Relaxed surfaces of La2CoO4 (Cmce)

Miller indices refer to the conventional cell with roughly a = 5.4 Å, b = 12.4 Å, c = 5.7 Å. A slab's termination, or an adsorbate's site, needn't be the most stable one. Unless it was free, the lattice is the bulk crystal's, which may come from another functional.

A (010) slab with Co2O2 beyond the crystal's formula (6 Co, 8 La and 18 O atoms), relaxed in r2SCAN:
32
Lattice="5.4312 0 0 0 5.6244 0 0 0 28.6386" pbc="T T F"
Co 0.084 2.901 8.147
Co 2.634 5.537 8.148
O 1.359 1.407 8.162
O 4.075 4.219 8.217
O 1.359 4.219 8.514
La 5.393 0.059 9.747
La 2.756 2.754 9.747
O 2.929 0.306 10.26
O 5.22 2.508 10.259
O 2.537 3.13 12.058
O 0.179 5.306 12.058
La 0.044 2.899 12.576
La 2.672 5.538 12.576
O 4.073 1.406 14.041
Co 0 0 14.319
O 1.358 1.406 14.251
Co 2.716 2.812 14.319
O 4.073 4.218 14.388
O 1.358 4.218 14.597
La 2.759 0.087 16.063
La 5.387 2.725 16.063
O 5.253 0.318 16.58
O 2.894 2.494 16.58
O 0.211 3.117 18.379
O 2.502 5.319 18.379
La 2.675 2.87 18.892
La 0.038 5.565 18.891
O 4.072 1.405 20.124
O 1.357 1.406 20.422
Co 2.797 0.087 20.491
Co 5.347 2.723 20.491
O 4.072 4.217 20.476

A (010) slab with Co4O6 beyond the crystal's formula (12 Co, 16 La and 38 O atoms, net moment 0.4 μB), relaxed in r2SCAN:
66
Lattice="7.8187 0 0 0.2732 7.8139 0 0 0 28.6386" pbc="T T F"
Co 5.969 1.918 8.039
Co 6.036 5.893 8.032
O 0.276 1.805 8.102
O 6 3.897 8.088
O 3.928 5.996 8.126
O 3.84 1.853 8.206
Co 2.046 2.065 8.238
Co 2.132 5.754 8.225
O 0.319 5.954 8.221
O 5.862 0.004 8.291
O 2.089 3.911 8.558
La 4.201 3.931 9.661
La 7.797 3.896 9.665
La 7.778 0.021 9.756
La 4.221 7.781 9.755
O 1.953 1.574 10.25
O 6.07 2.109 10.283
O 5.939 5.699 10.29
O 2.228 6.253 10.264
O 3.749 3.779 12.05
O 4.231 0.124 12.115
O 0.435 4.032 12.052
O 7.771 7.69 12.116
La 2.071 2.049 12.546
La 2.111 5.773 12.546
La 5.902 1.861 12.581
La 6.098 5.954 12.585
O 1.955 0.006 14.076
O 6.002 3.909 14.064
O 0.081 1.953 14.221
O 4.096 5.86 14.221
Co 0.005 0.001 14.327
Co 3.905 0 14.327
Co 0.141 3.907 14.311
Co 4.041 3.906 14.311
O 3.965 1.954 14.417
O 0.223 5.861 14.417
O 2.091 3.901 14.562
O 6.136 7.812 14.574
La 1.975 1.858 16.093
La 5.962 2.046 16.057
La 6.04 5.767 16.053
La 2.208 5.948 16.093
O 7.634 3.783 16.523
O 4.367 4.031 16.523
O 0.297 0.128 16.589
O 3.884 7.689 16.587
O 6.199 6.021 18.349
O 5.795 1.797 18.356
O 2.093 2.333 18.388
O 2.091 5.468 18.375
La 4.087 3.886 18.882
La 7.917 3.94 18.884
La 4.067 0.011 18.974
La 7.937 7.79 18.977
O 2.23 7.81 20.08
O 6.003 3.903 20.348
Co 2 1.842 20.401
O 0.206 2.054 20.433
O 4 5.766 20.417
Co 2.187 5.967 20.413
O 3.77 2.102 20.537
O 0.391 5.725 20.512
O 5.865 0.01 20.55
Co 5.895 1.989 20.6
Co 6.102 5.828 20.606

A (010) slab with Co4O6 beyond the crystal's formula (12 Co, 16 La and 38 O atoms, net moment 3.3 μB), relaxed in r2SCAN:
66
Lattice="5.6244 0 0 0 10.8624 0 0 0 28.6386" pbc="T T F"
O 1.331 4.024 8.041
Co 3.058 0.1 8.085
O 1.323 7.018 8.125
Co 5.446 8.052 8.136
O 1.495 1.138 8.189
Co 0.04 2.743 8.162
Co 2.725 5.429 8.151
O 4.28 9.49 8.157
O 4.368 1.425 8.321
O 4.171 4.085 8.371
O 4.116 6.759 8.417
La 2.761 2.728 9.659
La 0.028 5.401 9.678
La 0.1 0.009 9.75
La 2.749 8.147 9.763
O 0.239 8.367 10.249
O 0.254 2.726 10.275
O 2.454 5.405 10.315
O 2.642 10.636 10.271
O 5.351 0.158 12.092
O 3.116 2.591 12.074
O 5.297 5.564 12.092
O 3.121 7.985 12.093
La 2.921 0.046 12.562
La 5.531 2.675 12.56
La 2.875 5.455 12.556
La 5.528 8.089 12.564
O 1.406 9.497 14.038
O 1.38 4.071 14.089
O 1.431 1.359 14.219
Co 0.023 0.001 14.318
Co 2.812 2.716 14.319
Co 5.601 5.43 14.32
O 1.395 6.793 14.251
Co 2.812 8.147 14.319
O 4.194 4.072 14.42
O 4.229 9.501 14.387
O 4.245 1.36 14.55
O 4.219 6.796 14.601
La 0.093 2.756 16.079
La 2.703 5.386 16.077
La 0.096 8.205 16.075
La 2.75 10.839 16.083
O 0.274 5.273 16.546
O 2.504 8.308 16.545
O 0.328 10.729 16.546
O 2.508 2.84 16.565
O 3.171 0.026 18.323
O 5.37 2.705 18.364
O 2.982 5.658 18.368
O 5.386 7.926 18.39
La 5.524 5.422 18.888
La 2.876 8.147 18.875
La 5.596 0.03 18.96
La 2.863 2.704 18.979
O 1.508 9.535 20.222
O 1.453 1.347 20.268
O 1.256 4.006 20.318
O 4.13 4.293 20.45
Co 2.899 0.002 20.487
Co 5.584 2.688 20.477
O 1.345 6.804 20.481
Co 0.178 8.241 20.502
O 4.301 9.276 20.513
O 4.293 1.407 20.598
Co 2.566 5.331 20.553

A (010) slab (4 Co, 8 La and 16 O atoms), relaxed in r2SCAN:
28
Lattice="5.4312 0 0 0 5.6244 0 0 0 26.5218" pbc="T T F"
O 2.633 3.216 7.827
O 5.348 5.217 7.827
La 0.325 2.958 8.246
La 3.04 5.476 8.246
O 1.711 1.147 9.792
O 4.426 1.662 9.793
Co 0.087 0.011 10.01
Co 2.802 2.799 10.01
O 1.192 3.979 10.258
O 3.907 4.455 10.258
La 2.619 0.076 11.84
La 5.334 2.735 11.84
O 0.133 0.348 12.33
O 2.848 2.463 12.33
O 5.299 3.161 14.192
O 2.583 5.276 14.192
La 2.813 2.889 14.681
La 0.097 5.548 14.682
O 4.239 1.17 16.264
O 1.524 1.645 16.264
Co 5.344 2.826 16.512
Co 2.629 5.613 16.512
O 3.721 3.962 16.729
O 1.005 4.477 16.729
La 5.107 0.149 18.276
La 2.391 2.666 18.276
O 2.798 0.407 18.695
O 0.083 2.408 18.695

A (010) slab with Co3O4 beyond the crystal's formula (12 Co, 18 La and 40 O atoms, net moment 0.3 μB), relaxed in r2SCAN:
70
Lattice="7.8187 0 0 0.2732 7.8139 0 0 0 31.7496" pbc="T T F"
La 6.064 5.856 8.143
O 6.002 3.989 9.378
O 7.941 5.842 9.45
O 4.196 5.859 9.378
O 6.116 7.732 9.45
Co 0.043 0.041 9.615
Co 3.871 0.054 9.667
Co 0.189 3.866 9.667
Co 4.012 3.875 9.711
O 7.87 1.95 9.766
O 2.224 7.797 9.766
O 3.995 1.955 9.956
O 2.094 3.924 9.956
La 1.97 1.902 11.224
La 5.99 2.004 11.207
La 2.213 5.917 11.207
La 6.072 5.863 11.427
O 7.638 3.876 11.842
O 4.331 4.183 11.847
O 4.14 7.498 11.842
O 8.037 7.761 11.812
O 5.711 1.736 13.622
O 2.227 2.15 13.617
O 1.934 5.647 13.622
O 6.276 6.061 13.726
La 3.986 0.067 14.12
La 3.992 3.855 14.106
La 0.206 3.981 14.12
La 8.021 7.745 14.118
O 7.885 1.955 15.697
O 5.996 3.907 15.715
O 4.114 5.856 15.715
O 2.229 7.812 15.697
Co 2.025 1.955 15.846
Co 5.932 1.954 15.875
Co 2.16 5.86 15.875
Co 6.067 5.859 15.904
O 3.978 1.958 16.035
O 2.096 3.907 16.035
O 5.863 0.002 16.052
O 0.206 5.859 16.052
La 0.071 0.069 17.631
La 7.885 3.833 17.629
La 4.1 3.959 17.644
La 4.106 7.747 17.629
O 1.816 1.753 18.024
O 6.158 2.167 18.128
O 5.865 5.664 18.132
O 2.381 6.078 18.128
O 0.055 0.053 19.937
O 3.952 0.316 19.908
O 3.761 3.631 19.902
O 0.454 3.938 19.908
La 2.02 1.951 20.323
La 5.879 1.897 20.542
La 2.101 5.809 20.542
La 6.122 5.912 20.525
O 5.998 3.89 21.794
O 4.097 5.859 21.794
O 5.868 0.017 21.984
Co 4.08 3.939 22.039
O 0.222 5.864 21.984
Co 7.902 3.948 22.083
Co 4.221 7.76 22.083
Co 8.049 7.773 22.134
O 1.975 0.082 22.3
O 0.151 1.971 22.3
O 3.896 1.955 22.371
O 2.09 3.825 22.371
La 2.028 1.958 23.607
